Relaxed structures: amorphous Ba39Si35Al26 oxide

A learned potential made each cell by melting and quenching, and DFT then relaxed it at 0 K.

A cell of the glass, with its volume free (Al10Ba16O59Si14), relaxed in r2SCAN+rVV10:
99
Lattice="11.6597 0 0 0 11.6597 0 0 0 11.6597" pbc="T T T"
Ba 2.474 9.312 0.251
Ba 7.793 1.234 0.42
O 1.014 6.443 0.509
Al 3.14 2.991 0.732
O 8.489 4.927 0.674
O 4.126 11.219 0.708
Al 6.901 5.654 0.972
O 4.233 7.629 1.012
O 1.915 1.839 1.192
O 9.72 2.946 1.313
O 10.113 0.072 1.486
O 11.557 9.372 1.482
Ba 9.948 6.967 1.729
Ba 6.438 9.391 1.766
O 7.201 7.01 1.979
O 6.59 4.223 2.07
Si 10.259 10.289 2.126
O 3.725 3.715 2.231
Al 8.433 3.801 2.225
Ba 2.798 6.21 2.446
O 9.049 9.325 2.453
Ba 3.353 0.599 2.944
Al 5.255 3.55 2.987
Si 0.626 9.262 3.023
O 2.133 9.761 3.015
O 8.218 2.215 3.15
O 5.674 1.876 3.278
O 9.03 4.965 3.385
O 0.444 7.695 3.446
Ba 10.851 1.764 3.493
O 11.182 10.393 3.593
O 7.18 11.521 3.913
Si 7.07 1.504 4.031
O 5.967 9.149 4.302
O 5.156 4.258 4.604
Ba 6.579 6.691 4.614
Si 9.597 4.958 4.92
O 3.784 6.881 4.879
Si 6.157 10.614 4.89
O 4.736 11.354 5.039
O 10.705 3.818 5.1
O 10.19 6.482 5.076
Al 0.161 7.112 5.153
O 7.231 1.942 5.575
O 1.399 5.919 5.574
Ba 3.049 9.437 5.572
O 3.547 2.345 5.823
Ba 9.615 9.581 5.753
Si 4.463 3.643 5.947
O 8.239 4.75 5.873
O 11.488 0.999 5.964
Si 2.929 6.223 6.05
O 0.432 8.594 5.967
O 6.872 10.63 6.357
Ba 1.038 3.283 6.611
Al 7.377 3.367 6.571
O 3.456 4.782 6.625
O 7.7 7.982 6.666
O 5.659 3.477 7.07
O 2.97 7.231 7.37
Al 6.726 9.207 7.386
Si 11.207 0.512 7.473
Ba 4.984 0.623 7.454
O 4.993 8.881 7.629
O 10.866 10.639 7.711
O 2.624 10.808 7.705
O 9.983 1.43 8.122
O 5.437 6.31 8.102
O 10.705 6.621 8.095
O 8.104 3.303 8.164
Si 4.384 7.502 8.257
O 0.86 1.048 8.422
O 10.736 3.934 8.407
Ba 8.011 6.359 8.529
Ba 0.673 8.621 8.466
Si 9.533 2.835 8.749
O 7.395 9.747 8.887
Si 2.043 11.628 8.952
Si 11.004 5.439 9.106
O 3.223 0.883 9.64
Ba 4.561 4.331 9.563
O 0.914 5.457 9.63
O 3.834 7.506 9.801
O 1.335 10.73 10.094
O 5.795 11.578 10.102
O 9.947 5.48 10.34
Si 6.744 10.201 10.291
O 9.411 2.717 10.365
O 5.907 8.903 10.831
Al 4.38 0.608 11.005
Al 5.022 7.431 11.148
O 5.971 5.923 11.156
Ba 0.061 1.242 11.323
Si 1.129 5.119 11.267
O 2.599 4.383 11.397
O 7.819 10.569 11.43
O 4.553 2.307 11.515
Al 9.866 4.051 11.527
O 0.007 3.996 11.615

A cell of the glass, with its volume free (Al10Ba15O58Si14), relaxed in r2SCAN+rVV10:
97
Lattice="11.5304 0 0 0 11.5304 0 0 0 11.5304" pbc="T T T"
O 10.711 7.913 0.149
O 1.918 4.02 0.335
O 9.965 1.378 0.383
Al 9.468 6.71 0.38
Si 2.621 5.447 0.482
O 7.905 7.454 0.462
O 3.143 9.318 0.571
O 4.749 11.431 0.571
O 1.549 6.64 0.74
O 7.285 1.492 0.932
Ba 3.103 1.818 0.938
Ba 11.007 10.467 0.935
O 5.794 9.091 1.105
Si 4.462 10.028 1.251
Si 8.779 1.329 1.547
O 3.776 5.587 1.622
Ba 11.17 3.59 1.689
O 9.667 5.837 1.899
Ba 6.79 3.973 2.065
O 1.02 1.473 2.287
O 8.94 11.378 2.254
O 9.001 2.566 2.566
O 4.1 10.221 2.847
O 4.573 2.435 2.96
Ba 6.991 7.83 3.098
Ba 6.382 0.246 3.178
Si 4.063 6.101 3.153
O 4.037 7.766 3.192
Ba 1.243 8.032 3.245
O 10.036 8.072 3.317
O 0.832 10.58 3.29
Si 9.817 6.48 3.371
O 5.536 5.693 3.552
Si 1.125 0.635 3.683
O 2.731 5.706 3.998
O 11.14 5.74 4.067
O 8.446 6.019 4.127
Si 4.185 9.142 4.135
O 2.712 0.907 4.237
Si 3.914 2.067 4.385
Ba 9.941 10.584 4.633
O 5.671 9.342 4.713
O 0.073 1.04 4.84
O 2.973 9.184 5.184
O 5.07 1.305 5.264
O 3.319 3.224 5.32
O 7.66 0.235 5.403
Al 2.686 4.801 5.495
Si 11.236 5.485 5.719
Al 8.309 6.094 5.89
O 0.988 4.556 6.019
O 9.749 5.003 6.173
O 8.887 7.755 6.254
Al 6.532 1.238 6.357
O 0.017 6.945 6.401
Ba 9.791 2.169 6.636
O 6.751 5.91 6.58
O 3.514 5.756 6.707
O 7.291 2.695 6.848
Ba 3.426 11.487 6.805
Ba 7.218 9.671 6.941
Al 5.165 6.171 7.24
O 9.89 11.064 7.22
Al 10.191 7.581 7.392
Ba 2.151 7.96 7.535
O 5.827 0.192 7.617
O 4.969 7.899 7.704
O 10.999 8.9 8.168
O 0.884 11.091 8.295
Si 10.817 10.495 8.382
O 9.582 6.463 8.582
O 10.806 4.061 8.689
Ba 1.858 3.916 8.836
Ba 7.697 4.138 8.815
O 5.23 5.281 8.769
O 2.718 1.422 8.907
O 8.74 1.82 9.326
Al 5.124 8.598 9.257
Si 1.44 0.63 9.438
Si 10.557 5.453 9.416
O 3.739 9.665 9.461
O 0.498 6.196 9.625
O 6.599 9.369 9.844
O 0.288 1.665 9.884
O 10.316 10.975 9.868
Ba 6.528 0.565 10.097
Al 10.095 1.235 10.163
O 1.49 8.667 10.21
Si 5.044 5.643 10.329
O 5.377 7.283 10.501
O 3.407 5.648 10.568
Si 2.604 9.728 10.621
O 1.897 11.212 10.745
O 9.81 5.314 10.87
Al 0.632 7.352 10.942
O 5.943 4.679 11.209
Al 6.642 8.331 11.284

A cell of the glass, with its volume free (Al10Ba15O58Si14), relaxed in r2SCAN+rVV10:
97
Lattice="11.4775 0 0 0 11.4775 0 0 0 11.4775" pbc="T T T"
O 10.612 1.031 0.112
Ba 5.098 6.054 0.057
O 8.397 2.234 0.21
O 10.152 8.18 0.242
Si 4.053 9.539 0.322
Al 0.62 0.174 0.477
Ba 4.247 1.569 0.574
O 3.295 10.7 1.1
Si 9.522 1.554 1.161
O 6.27 3.757 1.154
Si 1.856 5.905 1.23
O 0.347 10.102 1.209
O 1.483 1.419 1.391
O 1.009 4.507 1.439
O 0.825 7.146 1.355
O 4.457 8.313 1.399
Ba 10.012 5.427 1.467
Al 11.202 8.547 1.758
O 8.976 0.264 1.965
Al 1.57 2.966 2.18
Ba 7.227 8.749 2.184
O 10.096 2.624 2.258
O 3.275 3.36 2.302
O 3.073 6.126 2.447
Si 6.433 3.526 2.782
O 9.695 7.988 2.763
Al 3.908 7.689 2.943
O 6.073 1.969 3.084
O 7.967 3.92 3.271
Ba 1.836 10.977 3.319
Al 3.737 4.618 3.41
O 5.45 4.556 3.503
O 0.31 8.831 3.538
O 5.417 7.224 3.65
O 6.958 10.801 3.584
Al 8.6 11.319 3.579
Al 9.245 2.848 3.775
O 1.067 2.838 3.859
Al 5.854 0.578 4.127
O 0.087 5.451 4.177
O 3.227 8.728 4.154
Si 10.278 8.679 4.171
O 4.315 11.298 4.236
O 9.58 10.153 4.392
O 8.683 1.345 4.541
O 7.714 7.705 4.697
Si 0.369 3.998 4.755
O 10.33 3.379 5.034
O 3.063 4.99 4.964
Si 6.18 7.442 5.09
Al 4.278 9.806 5.113
Ba 1.352 7.312 5.519
O 10.293 7.921 5.588
Ba 8.922 5.613 5.711
O 5.619 8.87 5.722
O 6.39 0.861 5.817
O 1.084 10.603 5.808
Si 7.86 1.527 6.057
O 7.758 3.082 6.316
O 1.127 3.922 6.257
O 6.035 6.376 6.289
Ba 11.317 1.266 6.417
Si 2.781 4.389 6.465
O 3.618 10.196 6.693
Ba 8.293 9.38 6.846
O 3.734 3.196 6.944
O 8.764 0.617 7.042
Si 2.018 10.279 7.06
O 2.716 5.615 7.544
Ba 6.156 4.318 7.784
O 1.705 8.875 7.776
O 2.032 0.183 7.972
Ba 4.683 0.966 8.038
Ba 4.26 7.898 8.039
O 8.701 5.11 8.183
O 0.194 1.819 8.868
O 6.57 10.299 8.862
Si 1.509 0.988 9.327
O 9.928 9.553 9.345
Ba 1.175 4.249 9.5
Ba 8.944 0.509 9.617
Si 8.966 5.577 9.685
O 8.761 7.22 9.703
O 2.724 1.934 9.82
O 6.119 2.628 9.956
O 5.974 7.878 9.989
Ba 0.971 8.606 10.209
Si 6.449 9.406 10.195
O 10.402 5.234 10.356
Si 9.255 8.581 10.437
O 1.197 11.269 10.361
O 3.423 8.885 10.483
O 7.769 4.951 10.691
O 7.912 9.373 11.007
Al 7.162 3.337 11.149
O 2.587 5.83 11.273
O 5.548 10.173 11.365

A cell of the glass, with its volume free (Al12Ba16O62Si14), relaxed in r2SCAN+rVV10:
104
Lattice="11.7823 0 0 0 11.7823 0 0 0 11.7823" pbc="T T T"
O 11.157 6.204 0.358
Al 8.897 0.448 0.544
O 1.575 9.694 0.556
O 8.263 10.604 0.65
Ba 0.739 1.929 0.701
O 4.843 6.569 0.822
Ba 7.368 6.253 1.048
O 4.326 9.616 1.057
Ba 10.482 9.236 1.205
O 8.266 3.577 1.674
O 1.839 5.077 1.817
O 5.404 0.142 1.874
Si 1.459 10.48 1.983
O 0.308 11.559 2.077
O 8.985 1.13 2.198
Si 4.394 10.749 2.24
O 10.87 3.095 2.264
O 2.841 11.261 2.409
O 2.606 2.518 2.463
Si 9.355 2.683 2.588
Ba 5.618 2.676 2.691
Ba 3.607 7.366 2.808
Si 2.446 4.051 2.913
Ba 11.256 5.762 2.9
O 8.865 6.683 2.951
O 1.182 9.233 2.991
O 3.89 4.668 3.349
Ba 7.576 10.849 3.36
O 9.896 9.718 3.661
O 4.759 9.955 3.654
O 6.192 5.959 3.753
O 9.051 2.975 4.188
O 1.45 4.081 4.247
Al 7.813 6.417 4.3
Ba 1.154 0.96 4.505
O 6.595 1.318 4.492
O 1.462 7.204 4.64
Al 4.911 5.21 4.678
Al 1.143 8.898 4.681
Si 10.311 10.199 5.134
O 4.062 0.496 5.253
O 10.914 4.559 5.285
O 7.572 7.861 5.255
Al 4.238 10.503 5.275
O 10.559 11.77 5.32
O 2.491 9.875 5.398
Si 9.381 3.947 5.463
O 8.391 5.223 5.484
O 5.296 3.84 5.595
O 3.934 6.366 5.576
Si 5.614 0.884 5.665
Si 0.673 4.093 5.688
O 11.581 9.301 5.707
O 6.123 11.063 5.933
Al 2.247 6.542 6.041
O 9.01 9.881 6.192
O 0.629 2.645 6.34
Si 8.216 8.478 6.575
O 1.292 5.23 6.655
O 9.318 3.235 6.915
Ba 8.654 0.734 7.026
O 5.785 1.655 7.076
Al 2.638 9.452 7.141
O 4.36 9.761 7.051
Al 5.145 3.3 7.21
O 2.305 7.763 7.346
O 9.16 7.59 7.522
O 6.915 8.822 7.533
Al 5.99 10.311 7.542
O 3.529 3.346 7.92
Ba 4.988 6.958 7.872
O 1.767 10.436 8.244
Ba 11.498 8.105 8.323
O 6.009 4.341 8.375
Ba 8.432 5.278 8.351
Ba 11.449 2.923 8.662
O 10.357 0.546 8.901
O 2.924 1.01 8.939
O 6.615 11.126 8.891
Si 3.14 2.607 9.294
Si 2.186 11.443 9.441
O 11.177 5.676 9.524
Al 5.441 4.196 10.049
O 1.846 3.157 10.09
Ba 8.047 9.197 10.06
O 10.705 9.888 10.096
Si 10.962 11.487 10.129
O 0.825 0.09 10.223
O 4.358 5.601 10.195
O 4.476 2.725 10.273
O 5.935 7.694 10.359
O 3.287 10.738 10.408
O 9.01 6.807 10.693
Ba 5.658 0.422 10.896
Si 10.244 5.759 10.88
O 3.283 7.856 10.872
O 9.592 4.199 10.951
O 6.783 4.203 11.137
Ba 1.728 5.586 11.087
Si 4.685 6.979 11.072
O 7.976 1.631 11.403
O 10.478 0.336 11.563
Al 3.118 9.452 11.563
Al 8.206 3.333 11.668

A cell of the glass, with its volume free (Al10Ba16O59Si14), relaxed in r2SCAN+rVV10:
99
Lattice="11.6889 0 0 0 11.6889 0 0 0 11.6889" pbc="T T T"
Si 3.982 4.274 0.29
O 11.206 9.656 0.304
Ba 7.258 0.509 0.434
Si 10.399 11.032 0.47
Ba 8.093 4.608 0.599
O 10.799 5.376 0.625
O 3.546 0.303 0.725
Si 4.069 10.433 0.92
O 11.485 0.456 1.039
O 5.665 10.352 1.096
Ba 10.025 7.766 1.59
O 9.231 10.809 1.674
O 3.878 3.775 1.828
O 7.484 7.012 1.78
O 9.362 2.368 1.879
O 2.393 7.292 1.86
Al 10.909 1.617 2.225
O 6.589 2.517 2.154
Ba 1.21 4.748 2.273
O 5.008 7.637 2.42
O 3.451 9.777 2.377
Si 3.446 8.116 2.719
Al 5.319 3.537 2.783
O 6.072 5.088 2.759
Si 6.311 6.661 2.799
Al 8.07 2.266 3.04
O 0.513 2.409 3.012
Si 9.193 11.163 3.304
Ba 1.531 11.421 3.403
O 7.923 0.524 3.545
O 10.524 0.38 3.582
O 9.02 9.779 4.07
O 3.322 5.195 4.224
O 6.726 7.11 4.289
O 8.203 3.357 4.391
O 3.205 8.033 4.359
O 4.918 3.065 4.454
O 0.758 6.293 4.529
Ba 6.372 9.645 4.579
Al 2.426 6.538 4.901
Si 4.202 4.298 5.24
O 10.2 4.855 5.22
Ba 11.354 2.316 5.475
Si 8.799 4.2 5.708
O 0.817 10.021 5.725
O 1.698 0.793 5.769
Al 6.517 6.359 5.836
Al 11.53 5.739 5.905
Ba 6.901 1.626 5.99
O 5.238 5.192 6.087
O 7.864 5.373 6.264
O 3.166 3.668 6.359
Ba 10.047 9.449 6.513
O 7.75 10.648 6.559
O 2.565 6.216 6.697
O 6.131 7.853 6.658
Si 0.968 11.318 6.692
O 9.017 2.986 6.777
O 0.668 4.407 6.782
O 11.386 7.008 7.077
O 5.253 11.073 7.052
O 11.211 0.176 7.247
Si 2.189 4.705 7.223
Ba 3.127 8.835 7.256
Ba 3.48 1.331 7.633
Si 6.693 10.789 7.781
O 1.987 11.03 7.939
O 5.732 2.534 8.124
Al 6.189 7.99 8.374
O 7.26 0.48 8.555
Si 11.545 7.37 8.665
O 2.52 4.298 8.755
O 0.934 8.54 8.904
O 6.681 9.593 8.871
Ba 5.429 4.907 8.983
O 7.382 6.838 9.005
O 9.954 7.776 8.959
Ba 9.821 1.842 9.085
O 4.671 7.529 9.094
Si 6.362 1.655 9.323
O 0.284 6.179 9.687
Si 8.845 6.835 9.742
O 9.367 5.271 9.872
O 5.201 0.767 10.094
Al 1.749 3.425 10.142
O 2.405 1.769 10.167
O 0.008 3.469 10.19
O 7.389 2.457 10.272
Ba 1.289 10.798 10.383
Al 10.993 5.036 10.613
Ba 2.565 7.149 10.841
O 9.634 11.646 10.894
Al 3.884 1.435 11.079
O 4.623 3.025 11.165
O 8.62 7.411 11.211
O 3.455 9.538 11.417
O 2.4 4.417 11.482
Ba 6.135 8.139 11.488
O 4.808 5.597 11.565

A cell of the glass, with its volume free (Al10Ba16O59Si14), relaxed in r2SCAN+rVV10:
99
Lattice="11.7181 0 0 0 11.7181 0 0 0 11.7181" pbc="T T T"
Si 10.218 9.446 0.139
Ba 1.289 1.177 0.162
O 11.192 8.12 0.189
O 3.966 2.422 0.259
O 5.438 9.416 0.375
O 10.711 5.147 0.722
Si 3.198 3.805 0.783
Al 7.483 4.064 1.022
O 6.429 2.64 1.096
Al 10.526 3.494 1.119
O 4.272 4.96 1.105
Ba 1.05 6.36 1.178
Al 5.049 10.9 1.193
O 3.362 11.179 1.631
O 9.823 9.943 1.683
O 8.899 3.373 1.775
O 6.991 5.494 1.885
Ba 7.429 8.464 2.076
O 0.835 10.418 2.133
O 2.458 3.327 2.169
O 11.603 2.927 2.426
O 4.979 7.156 2.44
Al 5.33 5.433 2.483
O 5.974 11.258 2.67
Ba 8.15 1.039 2.77
Al 2.399 10.379 2.898
Al 11.052 10.096 2.956
Si 1.166 3.609 3.231
O 3.048 8.773 3.252
O 0.891 5.17 3.504
Ba 4.072 1.732 3.578
O 5.068 4.18 3.62
Si 4.403 7.97 3.76
Ba 9.317 5.082 3.895
O 8.918 7.628 3.852
O 11.354 8.643 3.982
O 10.351 11.305 4.079
O 5.624 8.988 4.162
Al 6.013 10.679 4.372
O 2.282 11.309 4.378
O 6.646 2.304 4.509
O 1.631 2.76 4.505
Si 10.059 8.128 4.846
Si 6.074 3.795 4.883
O 4.105 6.86 4.868
O 7.636 11.05 4.884
O 7.186 4.947 5.057
Al 9.26 10.838 5.406
O 4.821 11.5 5.374
Ba 1.679 6.944 5.478
Ba 0.427 1.01 5.63
O 10.465 6.83 5.788
Al 3.234 10.855 5.769
O 9.695 9.254 5.953
O 5.142 3.71 6.215
O 3.287 9.207 6.282
O 9.907 0.016 6.809
Ba 5.786 6.249 6.905
O 9.656 4.91 7.139
O 2.339 11.64 7.134
Ba 5.876 1.491 7.156
O 8.925 2.356 7.258
Si 9.706 6.601 7.288
O 8.209 7.061 7.581
O 2.345 6.173 7.947
Si 9.115 0.858 7.954
Si 8.956 3.785 8.04
Al 3.52 9.261 7.977
O 7.76 0.153 8.363
O 10.744 7.158 8.388
O 7.416 4.076 8.469
Ba 11.172 9.75 8.527
Si 3.048 0.175 8.643
O 3.749 1.597 8.64
O 4.261 10.714 8.602
O 1.944 8.739 8.719
O 4.262 7.856 8.782
Ba 2.694 3.849 8.975
Si 2.668 7.264 9.055
O 10.095 1.05 9.229
O 0.579 2.463 9.417
O 9.831 3.652 9.409
O 5.23 5.035 9.513
Si 6.488 4.118 9.829
O 2.052 11.515 9.848
Si 10.796 2.393 9.895
Ba 6.691 10.222 9.946
O 6.045 2.569 10.203
Ba 9.604 6.413 10.597
O 2.55 7.003 10.641
O 11.091 10.53 11.016
O 7.415 4.663 11.06
O 8.777 9.004 11.174
Ba 5.071 6.939 11.302
Ba 1.848 9.52 11.42
O 10.672 2.323 11.519
O 2.051 4.159 11.481
Si 5.523 1.984 11.645
O 5.608 0.38 11.68
